Relaxed point defects in InSb (P63mc)

Each is one defect in a periodic cell, named by the atoms that it adds and removes. Nearby atoms may have rearranged, and its site needn't be the most stable one. Unless it was free, the lattice is the bulk crystal's, which may come from another functional.

One Sb vacancy (In24Sb23, charge -3), loosely relaxed in r2SCAN+rVV10:
47
Lattice="9.1936 0 -7.575 -4.5968 7.9619 -7.575 4.5968 7.9619 7.575" pbc="T T T"
In 6.331 9.828 -11.639
In 4.661 5.456 -11.401
Sb 2.377 9.321 -8.759
Sb 6.83 9.231 -8.657
Sb 4.619 5.276 -8.535
In 6.947 6.61 -7.555
In 2.32 6.677 -7.642
In 0.04 10.537 -7.649
In 9.064 10.571 -7.59
In -2.302 6.63 -7.529
In 4.595 10.524 -7.458
In 6.878 14.59 -7.515
In 9.046 2.405 -6.931
Sb 2.275 6.694 -4.759
Sb -0.056 10.571 -4.783
Sb 4.672 2.695 -4.735
Sb 7.092 6.583 -4.704
Sb -2.254 6.899 -4.677
Sb 9.227 10.71 -4.748
Sb 7.016 14.973 -4.68
Sb 4.626 10.693 -4.634
In 7.482 2.035 -4.17
In 4.653 5.407 -3.899
In -0.056 5.312 -3.76
In 6.961 9.274 -3.803
In 2.267 9.355 -3.752
In 4.718 13.436 -3.808
In 2.338 1.386 -3.742
In 9.125 4.588 -3.723
Sb 4.571 5.271 -1.018
Sb 6.88 9.223 -0.957
Sb 11.51 9.251 -1.024
Sb -0.008 13.251 -0.966
Sb 4.599 13.256 -0.958
Sb 2.191 1.357 -0.892
Sb -0.05 5.026 -0.87
Sb 9.211 5.226 -0.887
Sb 2.214 9.201 -0.906
In 2.209 6.484 0.004
In 6.883 6.546 0.004
In 9.192 10.547 -0.012
In 4.558 10.554 -0.044
Sb 4.588 10.599 2.8
Sb 2.125 6.402 2.853
Sb 6.9 6.683 2.851
In 4.592 5.273 3.735
In 2.258 9.147 3.713

One Sb vacancy (In24Sb23, charge +1), relaxed in r2SCAN+rVV10:
47
Lattice="9.1936 0 -7.575 -4.5968 7.9619 -7.575 4.5968 7.9619 7.575" pbc="T T T"
Sb 2.299 9.25 -8.822
Sb 6.84 9.308 -8.586
Sb 4.564 5.255 -8.518
In 6.909 6.596 -7.723
In -2.276 6.634 -7.595
In 2.277 6.638 -7.632
In 4.471 10.533 -7.605
In 9.147 10.604 -7.574
In 8.977 2.468 -6.758
Sb 6.824 6.711 -4.871
Sb 0.073 10.699 -4.882
Sb 2.276 6.665 -4.763
Sb 4.582 10.71 -4.78
Sb 6.951 14.651 -4.808
Sb 4.638 2.629 -4.704
Sb -2.247 6.524 -4.734
Sb 9.225 10.604 -4.738
In 7.215 1.494 -4.191
In 4.59 5.322 -3.831
In -1.971 9.132 -3.79
In 2.313 9.316 -3.795
In 6.878 9.353 -3.822
In 9.182 13.261 -3.772
In 4.621 13.382 -3.804
In 0.079 5.229 -3.654
In 9.188 5.825 -3.691
In 0.069 13.27 -3.72
In 2.293 1.33 -3.622
Sb 4.541 5.304 -0.995
Sb 9.126 5.268 -0.951
Sb 2.219 9.243 -0.971
Sb 6.84 9.279 -0.996
Sb 4.589 13.236 -0.983
Sb 11.505 9.318 -0.896
Sb -0.01 13.264 -0.913
Sb 2.107 1.391 -0.753
Sb -0.036 5.023 -0.769
In 4.596 2.599 -0.172
In 11.433 6.625 -0.063
In 2.195 6.568 -0.047
In 6.812 6.636 -0.025
In 9.128 10.547 0.031
In 4.529 10.564 -0.038
Sb 2.421 6.671 2.796
Sb 6.892 6.689 2.822
Sb 4.668 10.607 2.796
In 2.375 9.334 3.826

One Sb vacancy (In24Sb23, charge -1), relaxed in r2SCAN+rVV10:
47
Lattice="9.1936 0 -7.575 -4.5968 7.9619 -7.575 4.5968 7.9619 7.575" pbc="T T T"
In 6.471 9.485 -11.908
Sb 6.797 9.331 -8.837
Sb 4.567 5.265 -8.574
Sb 2.383 9.313 -8.572
In 6.856 6.679 -7.697
In 9.081 10.591 -7.654
In 2.289 6.63 -7.61
In 4.644 2.619 -7.547
In 4.642 10.608 -7.479
In 9.392 2.399 -6.985
Sb 6.957 6.68 -4.83
Sb -0.081 10.641 -4.792
Sb 9.202 10.628 -4.77
Sb 4.711 2.717 -4.712
Sb -2.264 6.654 -4.682
Sb 2.23 6.679 -4.746
Sb 4.608 10.71 -4.654
Sb 6.976 14.983 -4.686
In 4.61 5.431 -3.887
In 9.144 13.328 -3.865
In 2.386 1.332 -3.801
In 7.373 1.969 -3.825
In 8.893 4.728 -3.823
In 11.491 9.166 -3.768
In 2.241 9.339 -3.77
In 6.921 9.295 -3.76
In 4.695 13.431 -3.8
In 0.017 5.218 -3.674
Sb 2.34 1.28 -0.965
Sb 4.55 5.333 -1.016
Sb 9.191 5.28 -0.969
Sb 4.602 13.229 -0.969
Sb 2.239 9.243 -0.928
Sb 6.931 9.237 -0.925
Sb 11.63 9.331 -0.862
Sb -0.021 13.287 -0.926
Sb -0.045 5.082 -0.777
In 4.645 2.656 -0.072
In 2.213 6.565 0.05
In 6.875 6.556 -0.005
In 4.593 10.555 -0.037
In 2.327 14.543 0.046
In 11.452 6.657 0.054
Sb 6.884 6.635 2.836
Sb 4.625 10.544 2.814
Sb 2.091 6.423 2.908
In 4.547 5.317 3.795

One Sb vacancy (In24Sb23, charge -2, atomic moments summing to 0.5 μB), loosely relaxed in r2SCAN+rVV10:
47
Lattice="9.1936 0 -7.575 -4.5968 7.9619 -7.575 4.5968 7.9619 7.575" pbc="T T T"
In 6.287 9.558 -11.727
In 4.608 5.393 -11.435
Sb 6.823 9.292 -8.709
Sb 4.592 5.271 -8.567
Sb 2.371 9.328 -8.612
In -2.294 6.63 -7.557
In 2.307 6.647 -7.626
In 6.892 6.651 -7.633
In 0.005 10.575 -7.632
In 9.097 10.581 -7.613
In 4.628 10.59 -7.457
In 9.229 2.484 -6.937
Sb 2.274 6.678 -4.759
Sb 6.979 6.653 -4.775
Sb -0.159 10.579 -4.772
Sb 9.213 10.651 -4.753
Sb 4.793 2.668 -4.727
Sb -2.254 6.738 -4.71
Sb 7.009 14.979 -4.686
Sb 4.599 10.714 -4.634
In 7.543 1.968 -3.895
In 4.627 5.376 -3.882
In 2.416 1.348 -3.788
In 8.96 4.71 -3.817
In -0.007 5.268 -3.755
In 2.214 9.349 -3.775
In 6.925 9.295 -3.77
In 4.71 13.441 -3.802
Sb 2.236 1.339 -0.953
Sb 4.555 5.3 -1.004
Sb 4.596 13.254 -0.964
Sb -0.059 5.092 -0.878
Sb 9.206 5.265 -0.95
Sb 2.242 9.231 -0.927
Sb 6.919 9.233 -0.93
Sb 11.597 9.306 -0.949
Sb -0.02 13.268 -0.947
In 2.198 6.534 0.012
In 6.883 6.545 -0.001
In 4.588 10.565 -0.038
In 9.241 10.567 0.002
In 11.466 6.659 0.05
Sb 6.886 6.641 2.842
Sb 4.64 10.555 2.804
Sb 2.106 6.407 2.87
In 4.554 5.271 3.768
In 2.293 9.153 3.763

One Sb vacancy (In24Sb23, charge -4, atomic moments summing to 0.5 μB), relaxed in r2SCAN+rVV10:
47
Lattice="9.1936 0 -7.575 -4.5968 7.9619 -7.575 4.5968 7.9619 7.575" pbc="T T T"
In 6.247 9.794 -11.627
In 4.659 5.421 -11.413
Sb 2.319 9.303 -8.691
Sb 6.808 9.236 -8.648
Sb 4.606 5.275 -8.541
In 2.307 6.668 -7.616
In -0.016 10.514 -7.6
In 9.065 10.563 -7.599
In 6.819 14.564 -7.553
In 6.92 6.625 -7.536
In -2.337 6.65 -7.547
In 4.566 10.561 -7.495
In 9.122 2.573 -6.832
Sb 4.749 2.663 -4.723
Sb 7.101 6.567 -4.69
Sb 2.331 6.693 -4.749
Sb -2.276 6.895 -4.699
Sb -0.116 10.562 -4.74
Sb 4.63 10.669 -4.661
Sb 9.25 10.684 -4.747
Sb 6.98 14.857 -4.705
In 7.559 1.849 -4.095
In 9.2 4.499 -3.948
In 4.683 5.365 -3.862
In 2.379 1.405 -3.758
In -0.036 5.387 -3.784
In 6.967 9.262 -3.807
In 2.264 9.366 -3.777
In 4.7 13.384 -3.804
Sb 9.178 5.224 -1.026
Sb 4.558 5.258 -0.982
Sb 6.876 9.23 -0.951
Sb -0.031 13.249 -0.978
Sb 2.144 1.377 -0.914
Sb -0.06 5.102 -0.925
Sb 2.226 9.222 -0.928
Sb 11.571 9.285 -0.945
Sb 4.575 13.265 -0.949
In 2.205 6.519 0.015
In 6.896 6.533 -0.003
In 9.205 10.547 0.002
In 4.555 10.568 -0.016
Sb 6.912 6.684 2.847
Sb 4.616 10.647 2.824
Sb 2.143 6.499 2.864
In 4.582 5.294 3.716
In 2.318 9.209 3.786

One In vacancy (In23Sb24, charge -3), relaxed in r2SCAN+rVV10:
47
Lattice="9.1936 0 -7.575 -4.5968 7.9619 -7.575 4.5968 7.9619 7.575" pbc="T T T"
In 4.654 5.361 -11.372
In 6.83 9.388 -11.359
Sb 2.223 9.27 -8.554
Sb 4.585 5.259 -8.522
Sb 6.84 9.248 -8.511
In 6.985 6.526 -7.649
In 2.28 6.602 -7.582
In -2.346 6.775 -7.62
In 4.524 10.587 -7.553
In 9.134 10.617 -7.579
Sb 9.266 2.676 -5.089
Sb 6.979 6.628 -4.774
Sb 0.012 10.624 -4.773
Sb 6.937 14.651 -4.774
Sb 4.637 2.646 -4.749
Sb 2.32 6.636 -4.732
Sb -2.233 6.694 -4.746
Sb 4.633 10.638 -4.714
Sb 9.271 10.64 -4.734
In 7.07 1.431 -3.839
In 9.261 5.181 -3.794
In 4.668 5.321 -3.798
In 2.314 9.307 -3.788
In 6.968 9.286 -3.805
In 4.653 13.322 -3.788
In 0.02 5.329 -3.66
In 11.561 9.297 -3.654
In 2.356 1.37 -3.63
Sb 6.872 9.283 -0.964
Sb -0.036 13.285 -0.954
Sb -0.048 4.886 -0.858
Sb 4.538 5.276 -0.945
Sb 9.176 5.296 -0.947
Sb 2.228 9.231 -0.949
Sb 4.534 13.275 -0.947
Sb 1.889 1.512 -0.828
Sb 11.802 9.473 -0.831
In 4.407 2.543 -0.07
In 11.445 6.768 -0.077
In 9.278 10.49 -0.059
In 2.112 6.515 -0.047
In 6.845 6.609 -0.008
In 4.534 10.59 0.008
Sb 2.3 6.667 2.823
Sb 6.927 6.694 2.845
Sb 4.645 10.635 2.826
In 4.622 5.329 3.765

One In vacancy (In23Sb24, charge -2, atomic moments summing to 0.5 μB), relaxed in r2SCAN+rVV10:
47
Lattice="9.1936 0 -7.575 -4.5968 7.9619 -7.575 4.5968 7.9619 7.575" pbc="T T T"
In 4.646 5.353 -11.373
In 6.802 9.369 -11.346
Sb 4.591 5.295 -8.524
Sb 2.219 9.292 -8.537
Sb 6.85 9.26 -8.502
In 7.003 6.541 -7.644
In 2.278 6.617 -7.576
In -2.335 6.79 -7.617
In 9.163 10.621 -7.578
In 4.541 10.605 -7.535
Sb 9.251 2.664 -5.102
Sb 6.973 6.613 -4.771
Sb -0.014 10.607 -4.772
Sb 6.932 14.649 -4.763
Sb 4.631 2.633 -4.727
Sb 2.31 6.623 -4.731
Sb -2.241 6.686 -4.748
Sb 4.626 10.628 -4.702
Sb 9.26 10.636 -4.733
In 7.065 1.42 -3.812
In 9.24 5.159 -3.784
In 4.656 5.313 -3.801
In 2.297 9.291 -3.796
In 6.964 9.268 -3.808
In 4.637 13.314 -3.791
In 0.006 5.32 -3.658
In 2.321 1.355 -3.633
Sb 4.543 5.291 -0.952
Sb 2.24 9.216 -0.961
Sb 6.92 9.286 -0.972
Sb -0.012 13.278 -0.966
Sb 4.537 13.287 -0.957
Sb -0.057 4.865 -0.859
Sb 9.191 5.316 -0.942
Sb 11.79 9.464 -0.876
Sb 1.857 1.522 -0.833
In 4.403 2.574 -0.06
In 2.123 6.514 -0.034
In 6.865 6.626 0.003
In 11.499 6.752 -0.048
In 4.564 10.593 -0.03
In 9.297 10.56 -0.016
Sb 2.283 6.651 2.833
Sb 6.915 6.685 2.841
Sb 4.653 10.645 2.788
In 4.611 5.309 3.755
In 2.382 9.306 3.869

One interstitial Sb atom (In24Sb25, charge +1), relaxed in r2SCAN+rVV10:
49
Lattice="9.1936 0 -7.575 -4.5968 7.9619 -7.575 4.5968 7.9619 7.575" pbc="T T T"
In 4.688 5.245 -11.289
In 2.32 9.17 -11.285
Sb 6.798 9.282 -8.571
Sb 4.582 5.214 -8.464
Sb 2.261 9.191 -8.484
In 8.867 2.658 -8.025
In 6.837 6.628 -7.572
In 9.117 10.547 -7.615
In 2.283 6.546 -7.535
In 4.517 10.549 -7.538
In 0.041 10.597 -7.475
In 6.861 14.443 -7.515
Sb 7.929 3.293 -5.255
Sb 9.226 10.607 -4.785
Sb -2.297 6.646 -4.728
Sb 2.441 6.62 -4.725
Sb 6.872 6.811 -4.734
Sb 0.3 10.526 -4.65
Sb 4.694 10.726 -4.728
Sb 6.985 14.527 -4.695
Sb 4.528 2.548 -4.596
In 0.062 5.405 -3.877
In 4.711 5.244 -3.775
In 11.445 9.201 -3.824
In -2.119 9.286 -3.8
In 0.159 13.196 -3.783
In 9.16 5.486 -3.721
In 2.581 9.231 -3.698
In 6.934 9.425 -3.725
In 4.641 13.342 -3.698
In 2.185 1.394 -3.622
Sb -0.065 5.386 -1.071
Sb 11.219 9.091 -1.002
Sb -0.036 13.202 -0.966
Sb 9.118 5.244 -0.911
Sb 4.603 5.254 -0.932
Sb 2.261 9.221 -0.896
Sb 6.803 9.276 -0.913
Sb 4.551 13.221 -0.875
Sb 2.223 1.317 -0.733
In 2.278 6.535 -0.021
In 6.846 6.635 0.061
In 4.513 10.555 0.091
In 9.06 10.552 0.146
In 2.219 14.51 0.051
Sb 1.533 3.247 1.931
Sb 2.402 6.516 2.805
Sb 6.956 6.724 2.908
Sb 4.524 10.643 2.924

One interstitial Sb atom (In24Sb25, charge +3), relaxed in r2SCAN+rVV10:
49
Lattice="9.1936 0 -7.575 -4.5968 7.9619 -7.575 4.5968 7.9619 7.575" pbc="T T T"
Sb 4.515 7.942 -14.126
In 4.682 5.293 -11.308
In 2.365 9.354 -11.313
Sb 4.608 5.254 -8.502
Sb 2.235 9.228 -8.513
Sb 6.922 9.367 -8.546
In 2.327 6.6 -7.567
In 6.792 6.73 -7.577
In 4.552 10.478 -7.567
In 4.608 2.616 -7.464
In -0.02 10.627 -7.512
In 9.222 10.589 -7.467
Sb 9.298 2.662 -4.801
Sb -2.283 6.741 -4.77
Sb 2.351 6.718 -4.759
Sb 6.901 6.737 -4.767
Sb 4.733 10.612 -4.764
Sb 6.996 14.634 -4.786
Sb 4.677 2.729 -4.66
Sb 9.351 10.615 -4.655
Sb 0.175 10.72 -4.695
In 0.095 5.352 -3.856
In 9.172 5.393 -3.858
In 4.556 13.247 -3.865
In 4.639 5.399 -3.778
In -2.114 9.409 -3.785
In 2.392 1.406 -3.723
In 2.434 9.343 -3.75
In 7.036 9.354 -3.737
In 0.081 13.355 -3.713
Sb 8.883 5.113 -1.058
Sb 4.503 5.29 -0.962
Sb -0.068 5.57 -1.043
Sb 4.768 13.118 -1.049
Sb 2.237 1.315 -0.864
Sb 11.522 9.194 -0.857
Sb 2.304 9.3 -0.935
Sb 6.957 9.252 -0.928
Sb -0.039 13.293 -0.847
In -0.026 2.977 -0.106
In 11.137 6.377 -0.116
In 2.553 14.45 -0.076
In 6.753 6.626 0.027
In 2.285 6.659 0.035
In 4.632 10.506 0.029
Sb 6.93 6.738 2.847
Sb 2.348 6.619 2.868
Sb 4.694 10.65 2.855
In 2.46 9.259 3.83

One interstitial Sb atom (In24Sb25, charge -1), relaxed in r2SCAN+rVV10:
49
Lattice="9.1936 0 -7.575 -4.5968 7.9619 -7.575 4.5968 7.9619 7.575" pbc="T T T"
Sb 4.374 9.105 -12.979
In 4.612 5.52 -11.362
Sb 4.524 5.351 -8.515
Sb 2.119 9.247 -8.498
Sb 6.796 9.299 -8.442
In 8.711 2.41 -7.875
In 9.078 10.678 -7.566
In 2.189 6.593 -7.536
In 6.853 6.616 -7.533
In -2.386 6.716 -7.485
In 4.416 10.541 -7.544
In 6.772 14.542 -7.52
Sb 10.578 3.447 -5.199
Sb 4.634 2.754 -4.773
Sb 9.287 10.813 -4.76
Sb 2.31 6.627 -4.694
Sb 6.99 6.698 -4.697
Sb 4.75 10.526 -4.725
Sb 0.452 10.715 -4.684
Sb 6.716 14.528 -4.68
Sb -2.231 6.848 -4.65
In 2.432 1.364 -3.759
In 4.666 5.388 -3.772
In 7.112 9.352 -3.752
In 6.786 1.311 -3.745
In 9.249 5.327 -3.688
In -0.02 5.38 -3.707
In 2.559 9.216 -3.659
In 4.515 13.126 -3.721
In -1.887 9.537 -3.612
Sb 11.028 9.076 -1.262
Sb 2.154 1.379 -0.969
Sb -0.097 5.189 -0.879
Sb 9.077 5.231 -0.895
Sb 4.522 5.297 -0.932
Sb 2.158 9.217 -0.865
Sb 6.752 9.312 -0.94
Sb 4.46 13.246 -0.896
Sb -0.06 13.336 -0.928
In 6.812 6.643 0.004
In 4.438 10.591 0.049
In 9.049 10.644 -0.015
In 4.441 2.667 0.112
In 2.208 6.526 0.105
Sb 6.973 6.7 2.826
Sb 2.357 6.767 2.906
Sb 4.761 10.728 2.854
In 2.404 9.454 3.579
In 4.681 5.425 3.805

One interstitial Sb atom (In24Sb25, charge +2, atomic moments summing to 0.5 μB), relaxed in r2SCAN+rVV10:
49
Lattice="9.1936 0 -7.575 -4.5968 7.9619 -7.575 4.5968 7.9619 7.575" pbc="T T T"
Sb 4.538 8 -14.116
In 4.68 5.284 -11.319
Sb 4.624 5.207 -8.504
Sb 2.26 9.215 -8.532
Sb 6.885 9.322 -8.548
In 6.649 14.305 -7.678
In 2.359 6.588 -7.567
In 6.788 6.696 -7.556
In 4.547 10.516 -7.574
In 4.609 2.576 -7.454
In 9.214 10.523 -7.514
In -0.025 10.561 -7.547
Sb 9.268 2.782 -4.756
Sb -2.291 6.718 -4.792
Sb 2.396 6.734 -4.757
Sb 4.705 10.648 -4.766
Sb 7.01 14.654 -4.77
Sb 6.93 6.725 -4.746
Sb 9.314 10.606 -4.685
Sb 0.115 10.667 -4.739
Sb 4.64 2.713 -4.643
In 0.11 5.42 -3.852
In 4.607 13.293 -3.866
In 6.971 1.424 -3.76
In 4.667 5.388 -3.758
In 9.237 5.438 -3.795
In 6.994 9.349 -3.751
In -2.195 9.394 -3.797
In 2.409 9.368 -3.764
In 0.067 13.297 -3.766
In 2.332 1.396 -3.723
Sb 8.915 5.177 -1.001
Sb -0.05 5.58 -1.038
Sb 4.766 13.16 -1.044
Sb 2.197 1.283 -0.863
Sb 4.523 5.255 -0.94
Sb 6.942 9.243 -0.932
Sb 2.333 9.284 -0.945
Sb -0.027 13.175 -0.93
Sb 11.543 9.19 -0.846
In 2.455 14.372 -0.11
In -0.025 3 -0.045
In 2.31 6.657 0.047
In 4.64 10.546 0.015
In 6.752 6.626 0.062
Sb 4.681 10.716 2.846
Sb 2.378 6.69 2.876
Sb 6.923 6.718 2.87
In 2.457 9.328 3.838

One interstitial In atom (In25Sb24, charge +3), loosely relaxed in r2SCAN+rVV10:
49
Lattice="9.1936 0 -7.575 -4.5968 7.9619 -7.575 4.5968 7.9619 7.575" pbc="T T T"
In 4.652 7.988 -11.873
Sb 2.255 9.257 -8.564
Sb 4.547 5.275 -8.532
Sb 6.853 9.271 -8.542
In 9.144 2.604 -7.593
In 2.228 6.595 -7.63
In 6.852 6.597 -7.634
In 4.54 10.602 -7.643
Sb 4.418 2.794 -4.821
Sb 6.944 6.622 -4.805
Sb 2.345 6.714 -4.802
Sb 9.226 10.431 -4.828
Sb 4.678 10.634 -4.814
Sb 0.218 10.752 -4.838
Sb 9.199 2.817 -4.738
Sb -2.126 6.558 -4.736
Sb 6.831 14.594 -4.725
In 6.648 1.563 -3.786
In 4.634 5.409 -3.796
In 2.411 9.323 -3.781
In 6.899 9.251 -3.796
In -1.955 9.445 -3.751
In 9.295 12.963 -3.75
In 2.279 1.344 -3.734
In 0.258 5.243 -3.669
In 9.285 5.527 -3.657
In 4.503 13.186 -3.659
In 0.101 13.349 -3.742
Sb 4.552 5.306 -0.985
Sb 2.27 9.243 -0.975
Sb 6.827 9.256 -0.986
Sb 2.263 1.304 -0.917
Sb -0.014 5.278 -0.887
Sb 9.134 5.322 -0.879
Sb 11.441 9.266 -0.922
Sb -0.054 13.236 -0.929
Sb 4.522 13.207 -0.875
In 4.562 2.651 -0.076
In -0.021 10.57 -0.065
In 9.113 10.564 -0.06
In 2.275 6.61 0.009
In 6.81 6.629 0.004
In 11.458 6.617 -0.005
In 4.542 10.539 0.015
In 2.222 14.571 -0.014
Sb 2.401 6.646 2.828
Sb 6.975 6.698 2.823
Sb 4.6 10.625 2.837
In 2.369 9.274 3.838

One interstitial In atom (In49Sb48, charge +1), relaxed in r2SCAN+rVV10:
97
Lattice="0 0 15.1499 13.7904 7.9619 0 0 15.9238 0" pbc="T T T"
In 6.854 6.625 0.01
In 2.31 6.672 0.012
In 4.618 10.572 0.014
In 9.195 10.606 0.011
In 6.937 14.587 0.011
In 11.464 14.633 0.015
In 9.166 18.546 0.011
In 4.591 18.572 0.015
In 13.787 18.581 0.01
In 13.788 7.965 1.31
Sb 4.606 2.662 2.839
Sb 6.881 6.646 2.835
Sb 2.305 6.653 2.835
Sb 0.005 10.607 2.837
Sb 4.602 10.608 2.838
Sb 9.179 10.628 2.837
Sb 13.788 10.693 2.845
Sb 2.362 14.562 2.846
Sb 6.913 14.601 2.834
Sb 11.481 14.609 2.84
Sb 9.195 18.567 2.836
Sb 11.415 6.597 2.867
In 2.309 1.34 3.806
In 4.584 5.311 3.792
In 2.295 9.296 3.805
In 6.889 9.29 3.802
In 11.457 9.304 3.812
In 4.668 13.231 3.847
In 9.19 13.27 3.807
In 13.785 13.36 3.847
In 6.889 17.247 3.793
In 11.489 17.255 3.799
In 13.779 21.208 3.81
In 9.096 5.258 3.853
Sb 4.576 5.294 6.618
Sb 2.282 9.287 6.627
Sb 6.893 9.276 6.624
Sb 11.481 9.28 6.637
Sb 9.186 13.253 6.63
Sb 2.284 17.24 6.634
Sb 6.876 17.238 6.619
Sb 11.483 17.254 6.622
Sb 13.78 21.223 6.637
Sb 9.168 5.292 6.668
Sb 4.594 13.254 6.664
Sb 13.776 13.272 6.663
In 2.301 6.638 7.58
In 6.865 6.628 7.582
In 4.596 10.587 7.577
In 9.187 10.605 7.597
In 13.783 10.608 7.589
In 2.291 14.589 7.59
In 6.903 14.593 7.58
In 11.47 14.607 7.577
In 4.59 18.57 7.583
In 9.178 18.55 7.581
In 13.782 18.571 7.597
In 11.485 22.549 7.586
Sb 0.004 2.661 10.424
Sb 4.609 2.663 10.414
Sb 2.322 6.649 10.403
Sb 6.887 6.648 10.406
Sb 11.497 6.639 10.42
Sb 0.008 10.625 10.429
Sb 4.607 10.605 10.401
Sb 9.205 10.62 10.429
Sb 2.304 14.601 10.424
Sb 6.918 14.612 10.403
Sb 11.486 14.614 10.401
Sb 9.201 18.566 10.405
In 0.001 5.333 11.308
In 9.176 5.301 11.308
In 4.615 13.264 11.309
In 2.303 1.335 11.357
In 4.596 5.31 11.373
In 2.3 9.294 11.365
In 6.896 9.292 11.367
In 11.494 9.286 11.379
In 9.196 13.274 11.365
In 6.894 17.254 11.371
In 11.493 17.255 11.369
In 13.786 21.239 11.379
Sb 9.067 5.235 14.134
Sb 4.717 13.189 14.135
Sb 13.778 13.413 14.135
Sb 2.287 1.319 14.205
Sb 4.562 5.294 14.201
Sb 2.297 9.311 14.192
Sb 6.906 9.263 14.194
Sb 11.5 9.269 14.226
Sb 9.212 13.255 14.193
Sb 6.868 17.228 14.2
Sb 11.476 17.273 14.196
Sb 13.782 21.247 14.226
In 0.007 2.836 15.083
In 2.462 14.507 15.087
In 11.325 22.457 15.117

Sb in place of one In atom (In47Sb49, charge +2), relaxed in r2SCAN+rVV10:
96
Lattice="0 0 15.1499 13.7904 7.9619 0 0 15.9238 0" pbc="T T T"
Sb 0 2.644 0.008
In 4.634 2.71 0.045
In 2.372 6.631 0.047
In 6.909 6.635 0.018
In 4.595 10.612 0.001
In 9.158 10.663 0.045
In 2.251 14.528 0.049
In 6.873 14.593 0.02
In 11.419 14.579 0.046
In 9.192 18.566 0.004
In 13.781 18.55 0.02
In 11.517 22.491 0.044
Sb 6.906 6.641 2.842
Sb 0.014 10.627 2.842
Sb 4.612 10.625 2.829
Sb 6.912 14.603 2.842
Sb 9.208 18.583 2.831
Sb 0.008 2.661 2.885
Sb 4.637 2.678 2.858
Sb 2.342 6.661 2.86
Sb 9.177 10.639 2.858
Sb 2.309 14.569 2.861
Sb 11.473 14.618 2.857
Sb 11.503 22.529 2.857
In 4.616 5.32 3.834
In 9.177 5.297 3.806
In 0.007 5.391 3.764
In 2.307 9.321 3.805
In 6.878 9.283 3.805
In 11.429 9.252 3.77
In 0.004 13.262 3.835
In 4.623 13.263 3.805
In 9.186 13.28 3.836
In 2.366 17.22 3.764
In 6.921 17.246 3.803
In 11.499 17.278 3.804
Sb 2.284 1.318 6.597
Sb 2.292 9.279 6.629
Sb 6.881 9.279 6.629
Sb 11.483 9.278 6.603
Sb 4.584 13.255 6.629
Sb 13.781 13.254 6.596
Sb 6.886 17.239 6.628
Sb 11.479 17.237 6.628
Sb 9.185 21.217 6.63
Sb 4.594 5.299 6.652
Sb 9.178 13.261 6.654
Sb 13.78 21.212 6.652
In 13.784 10.605 7.532
In 2.29 6.624 7.564
In 6.9 6.631 7.581
In 4.592 10.605 7.589
In 9.187 10.6 7.569
In 2.293 14.59 7.568
In 6.877 14.59 7.582
In 11.492 14.583 7.572
In 4.59 18.562 7.568
In 9.187 18.566 7.582
In 13.783 18.553 7.58
In 11.484 22.549 7.571
Sb 0.012 2.661 10.373
Sb 2.312 6.647 10.404
Sb 6.912 6.643 10.407
Sb 0.015 10.621 10.406
Sb 4.61 10.623 10.419
Sb 9.203 10.615 10.408
Sb 2.318 14.605 10.408
Sb 6.908 14.605 10.408
Sb 11.509 14.606 10.411
Sb 4.615 18.58 10.406
Sb 9.21 18.581 10.413
Sb 11.498 22.56 10.409
In 2.292 1.342 11.311
In 0.011 5.298 11.313
In 4.604 5.313 11.331
In 11.51 9.297 11.312
In 0.008 13.275 11.333
In 9.199 13.27 11.333
In 9.191 5.306 11.358
In 2.301 9.297 11.358
In 6.897 9.288 11.361
In 4.609 13.276 11.359
In 6.906 17.252 11.358
In 11.503 17.259 11.36
Sb 0.002 5.339 14.199
Sb 4.617 5.316 14.164
Sb 9.193 5.308 14.19
Sb 2.281 9.266 14.191
Sb 6.904 9.282 14.191
Sb 11.446 9.255 14.193
Sb 4.57 13.281 14.19
Sb 9.156 13.273 14.166
Sb 2.329 17.224 14.196
Sb 6.869 17.24 14.189
Sb 11.491 17.215 14.191
Sb 13.778 21.191 14.167
